Relaxed crystal structures

Y6Cu3I25 (Cm), relaxed in r2SCAN+rVV10:
{"group": "Cm", "cell": {"a": 7.471, "b": 12.923, "c": 29.748, "beta": 96.1}, "sites": [["Y", "4b", 0.0204, 0.3347, 0.0613], ["Y", "4b", 0.7878, 0.3334, 0.2983], ["Y", "4b", 0.5554, 0.3333, 0.5351], ["Cu", "2a", 0.2859, 0, 0.6897], ["Cu", "4b", 0.2807, 0.3335, 0.6909], ["I", "2a", 0.3393, 0, 0.0016], ["I", "4b", 0.331, 0.3331, 0.0037], ["I", "2a", 0.7021, 0, 0.1224], ["I", "4b", 0.7164, 0.3289, 0.1209], ["I", "2a", 0.1054, 0, 0.2387], ["I", "4b", 0.0932, 0.3301, 0.2397], ["I", "2a", 0.4696, 0, 0.3589], ["I", "4b", 0.4834, 0.3296, 0.3579], ["I", "2a", 0.873, 0, 0.4757], ["I", "4b", 0.86, 0.3294, 0.4763], ["I", "2a", 0.2458, 0, 0.5943], ["I", "4b", 0.2485, 0.3324, 0.5945], ["I", "2a", 0.6259, 0, 0.7111], ["I", "4b", 0.6236, 0.3342, 0.7092], ["I", "4b", 0.8661, 0.3321, 0.8142], ["I", "4b", 0.0647, 0.3294, 0.8957]]}

Y4HgCl12 (C2/m), relaxed in r2SCAN+rVV10:
{"group": "C2/m", "cell": {"a": 54.313, "b": 3.788, "c": 8.486, "beta": 104.59}, "sites": [["Y", "4i", 0.0545, 0, 0.338], ["Y", "4i", 0.5576, 0, 0.843], ["Y", "4i", 0.6667, 0, 0.5197], ["Y", "4i", 0.1698, 0, 1.0234], ["Hg", "4i", 0.7434, 0, 0.6398], ["Cl", "4i", 0.5191, 0, 0.281], ["Cl", "4i", 0.093, 0, 0.9001], ["Cl", "4i", 0.5791, 0, 0.5608], ["Cl", "4i", 0.5791, 0, 0.1944], ["Cl", "4i", 0.0331, 0, 0.6202], ["Cl", "4i", 0.0331, 0, 0.9867], ["Cl", "4i", 0.1314, 0, 0.462], ["Cl", "4i", 0.7052, 0, 1.0805], ["Cl", "4i", 0.1911, 0, 0.7427], ["Cl", "4i", 0.1911, 0, 0.3744], ["Cl", "4i", 0.6451, 0, 0.8007], ["Cl", "4i", 0.6452, 0, 0.1677]]}

Y4CdCl12 (C2/m), relaxed in r2SCAN+rVV10:
{"group": "C2/m", "cell": {"a": 54.527, "b": 3.786, "c": 8.493, "beta": 104.53}, "sites": [["Y", "4i", 0.0543, 0, 0.3374], ["Y", "4i", 0.5574, 0, 0.8423], ["Y", "4i", 0.6662, 0, 0.5181], ["Y", "4i", 0.1688, 0, 0.0206], ["Cd", "4i", 0.7445, 0, 0.6316], ["Cl", "4i", 0.5191, 0, 0.2806], ["Cl", "4i", 0.0926, 0, 0.8991], ["Cl", "4i", 0.5787, 0, 0.5599], ["Cl", "4i", 0.5787, 0, 0.1935], ["Cl", "4i", 0.0329, 0, 0.6198], ["Cl", "4i", 0.0329, 0, 0.9862], ["Cl", "4i", 0.131, 0, 0.4604], ["Cl", "4i", 0.7042, 0, 0.0782], ["Cl", "4i", 0.1903, 0, 0.741], ["Cl", "4i", 0.1903, 0, 0.3718], ["Cl", "4i", 0.6444, 0, 0.7986], ["Cl", "4i", 0.6446, 0, 0.1658]]}

Y3HgInCl12 (Cm), relaxed in r2SCAN+rVV10:
{"group": "Cm", "cell": {"a": 6.71, "b": 11.604, "c": 26.811, "beta": 92.84}, "sites": [["Y", "4b", 0, 0.3328, 0], ["Y", "4b", 0.7139, 0.3337, 0.223], ["Y", "4b", 0.4259, 0.3337, 0.446], ["In", "4b", 0.14, 0.3329, 0.6658], ["Hg", "2a", 0.0615, 0, 0.8313], ["Hg", "2a", 0.5597, 0, 0.831], ["Cl", "2a", 0.3318, 0, 0.9471], ["Cl", "4b", 0.3082, 0.3213, 0.9432], ["Cl", "2a", 0.6616, 0, 0.0548], ["Cl", "4b", 0.6869, 0.3238, 0.0554], ["Cl", "2a", 0.0578, 0, 0.1669], ["Cl", "4b", 0.0286, 0.3254, 0.1682], ["Cl", "2a", 0.3698, 0, 0.2792], ["Cl", "4b", 0.3996, 0.3251, 0.2779], ["Cl", "2a", 0.7706, 0, 0.3898], ["Cl", "4b", 0.7404, 0.3252, 0.3912], ["Cl", "2a", 0.081, 0, 0.5024], ["Cl", "4b", 0.1109, 0.3256, 0.5006], ["Cl", "2a", 0.4942, 0, 0.6132], ["Cl", "4b", 0.447, 0.3162, 0.6131], ["Cl", "2a", 0.7936, 0, 0.716], ["Cl", "4b", 0.8376, 0.315, 0.7197]]}

Y4CdCl12 (C2/m), relaxed in r2SCAN+rVV10:
{"group": "C2/m", "cell": {"a": 6.805, "b": 11.833, "c": 27.023, "beta": 92.94}, "sites": [["Y", "8j", 0.9277, 0.3334, 0.1707], ["Y", "8j", 0.643, 0.3342, 0.3902], ["Cd", "2a", 0, 0, 0], ["Cd", "2b", 0, 0.5, 0], ["Cl", "4i", 0.2686, 0, 0.1178], ["Cl", "8j", 0.2334, 0.3178, 0.1148], ["Cl", "4i", 0.5831, 0, 0.2248], ["Cl", "8j", 0.6162, 0.3213, 0.2249], ["Cl", "4i", 0.9932, 0, 0.3349], ["Cl", "8j", 0.9554, 0.3223, 0.3365], ["Cl", "4i", 0.2925, 0, 0.4456], ["Cl", "8j", 0.3309, 0.322, 0.4441]]}

Y4HgCl12 (C2/m), relaxed in r2SCAN+rVV10:
{"group": "C2/m", "cell": {"a": 6.828, "b": 11.815, "c": 26.787, "beta": 92.74}, "sites": [["Y", "8j", 0.932, 0.3329, 0.1679], ["Y", "8j", 0.6446, 0.3338, 0.3893], ["Hg", "2a", 0, 0, 0], ["Hg", "2b", 0, 0.5, 0], ["Cl", "4i", 0.2703, 0, 0.1155], ["Cl", "8j", 0.2377, 0.3179, 0.1114], ["Cl", "4i", 0.5868, 0, 0.2223], ["Cl", "8j", 0.6213, 0.3206, 0.2228], ["Cl", "4i", 0.9964, 0, 0.3335], ["Cl", "8j", 0.9573, 0.3226, 0.3352], ["Cl", "4i", 0.2923, 0, 0.4453], ["Cl", "8j", 0.3323, 0.3222, 0.4436]]}

Y3HgInBr12 (C2), relaxed in r2SCAN+rVV10:
{"group": "C2", "cell": {"a": 6.956, "b": 12.085, "c": 28.251, "beta": 94.98}, "sites": [["In", "4c", 0.877, 0.3333, 0.1605], ["Y", "4c", 0.877, 0.6662, 0.1599], ["Y", "4c", 0.6262, 0.3342, 0.3862], ["Y", "4c", 0.626, 0.6664, 0.3862], ["Hg", "2a", 0, 0.1302, 0], ["Hg", "2a", 0, 0.5276, 0], ["Br", "4c", 0.2061, 0.9928, 0.1051], ["Br", "4c", 0.1729, 0.3269, 0.1043], ["Br", "4c", 0.1895, 0.6801, 0.1039], ["Br", "4c", 0.5458, 0.9941, 0.216], ["Br", "4c", 0.5793, 0.3266, 0.2159], ["Br", "4c", 0.5621, 0.6777, 0.2154], ["Br", "4c", 0.9539, 0.0004, 0.3285], ["Br", "4c", 0.9358, 0.3288, 0.3301], ["Br", "4c", 0.9346, 0.6727, 0.3295], ["Br", "4c", 0.2985, 0.0003, 0.4439], ["Br", "4c", 0.3177, 0.3279, 0.4428], ["Br", "4c", 0.3169, 0.6721, 0.4427]]}

Y4CdBr12 (C2/m), relaxed in r2SCAN+rVV10:
{"group": "C2/m", "cell": {"a": 7.038, "b": 12.226, "c": 28.607, "beta": 92.72}, "sites": [["Y", "8j", 0.9317, 0.3331, 0.1654], ["Y", "8j", 0.6443, 0.3339, 0.3885], ["Cd", "2a", 0, 0, 0], ["Cd", "2b", 0, 0.5, 0], ["Br", "4i", 0.2634, 0, 0.1116], ["Br", "8j", 0.2419, 0.3227, 0.1082], ["Br", "4i", 0.5951, 0, 0.2209], ["Br", "8j", 0.616, 0.3254, 0.221], ["Br", "4i", 0.9853, 0, 0.332], ["Br", "8j", 0.9608, 0.3263, 0.3333], ["Br", "4i", 0.3031, 0, 0.445], ["Br", "8j", 0.3281, 0.326, 0.4437]]}

Y3HgInCl12 (C2/m), relaxed in r2SCAN+rVV10:
{"group": "C2/m", "cell": {"a": 54.812, "b": 3.684, "c": 8.661, "beta": 104.82}, "sites": [["Y", "4i", 0.0551, 0, 0.3388], ["Y", "4i", 0.557, 0, 0.8419], ["In", "4i", 0.6684, 0, 0.536], ["Y", "4i", 0.1675, 0, 0.0267], ["Hg", "4i", 0.7445, 0, 0.6427], ["Cl", "4i", 0.5194, 0, 0.2811], ["Cl", "4i", 0.0924, 0, 0.8991], ["Cl", "4i", 0.5793, 0, 0.5595], ["Cl", "4i", 0.5794, 0, 0.197], ["Cl", "4i", 0.0329, 0, 0.6206], ["Cl", "4i", 0.0329, 0, 0.9855], ["Cl", "4i", 0.1347, 0, 0.4718], ["Cl", "4i", 0.7035, 0, 0.0869], ["Cl", "4i", 0.1915, 0, 0.7466], ["Cl", "4i", 0.1902, 0, 0.387], ["Cl", "4i", 0.6444, 0, 0.8043], ["Cl", "4i", 0.6436, 0, 0.1634]]}
